Relaxed structures: Al0.5Ga0.5As/In0.3125Al0.6875P on GaAs(001)

Each layer is strained to the substrate's lattice, and an alloy is one quasirandom cell.

A superlattice of the two layers (Al27As24Ga12In9P24), relaxed in r2SCAN:
96
Lattice="7.9917 0 0 0 7.9917 0 0 0 33.5719" pbc="T T T"
Ga 0.026 4.01 0.744
Al 0.025 7.974 0.696
Ga 3.972 7.976 0.748
Ga 3.972 4.011 0.757
As 6.007 0.002 2.111
As 5.998 3.991 2.132
As 1.995 4.011 2.187
As 1.982 7.974 2.164
Al 5.995 1.992 3.542
Ga 5.994 5.996 3.535
Al 1.995 1.992 3.556
Al 1.994 5.998 3.584
As 4 1.992 4.958
As 7.986 1.995 4.963
As 4.006 5.999 4.968
As 7.979 5.996 4.973
Al 4.001 0.001 6.382
Al 7.985 0.001 6.378
Ga 4.002 3.996 6.375
Al 7.986 3.995 6.371
As 1.996 0 7.78
As 5.995 0.002 7.788
As 1.994 3.995 7.782
As 5.997 3.994 7.79
Al 1.992 1.996 9.193
Ga 5.994 1.997 9.2
Ga 1.995 5.994 9.197
Ga 5.995 5.995 9.199
As 3.994 1.996 10.593
As 7.99 1.987 10.612
As 3.996 5.996 10.6
As 7.989 6.005 10.618
Ga 3.999 0.003 12.006
Al 7.985 0.004 12.049
Ga 3.999 3.994 11.997
Ga 7.986 3.994 12.005
As 2.017 0.012 13.435
As 2.002 3.987 13.399
As 5.987 3.989 13.418
As 5.969 0.005 13.455
Al 2.022 2.016 14.841
Al 2.021 5.979 14.798
Ga 5.963 5.976 14.843
Al 5.964 2.013 14.862
As 0.005 1.999 16.192
As 0.021 5.993 16.158
As 3.985 2.105 16.3
As 3.965 5.89 16.263
In 0.029 4.013 17.809
Al 3.971 4.015 17.827
In 0.032 7.975 17.806
In 3.965 7.977 17.8
P 5.9 4.092 19.188
P 2.094 3.996 19.304
P 5.994 7.9 19.272
P 2 0.005 19.39
In 5.98 2.018 20.644
Al 2.014 5.981 20.649
Al 5.981 5.979 20.607
Al 2.014 2.014 20.664
P 7.972 5.98 21.935
P 4.019 5.993 21.957
P 0.094 2.007 22.058
P 3.903 1.999 22.082
Al 4.002 4.029 23.31
Al 7.987 4.027 23.307
Al 4.002 7.958 23.313
Al 7.987 7.957 23.31
P 5.994 3.995 24.637
P 1.999 4.108 24.568
P 2.009 7.882 24.591
P 5.982 0 24.659
In 2.019 2.013 25.982
Al 5.978 2.013 25.988
Al 2.014 5.98 25.98
Al 5.979 5.979 25.976
P 0.01 5.992 27.23
P 7.893 1.995 27.349
P 3.987 5.895 27.315
P 4.1 2.095 27.434
In 0.005 4.033 28.816
Al 4 4.033 28.801
In 0.006 7.951 28.816
In 3.997 7.955 28.805
P 5.892 4.12 30.213
P 2.106 4 30.261
P 5.994 7.873 30.316
P 2.005 0 30.364
Al 2.02 2.022 31.622
In 5.976 2.026 31.63
Al 2.02 5.973 31.624
Al 5.976 5.969 31.667
P 0.014 5.968 32.941
P 0.104 2.019 33.014
P 3.984 5.989 32.983
P 3.896 2.003 33.055
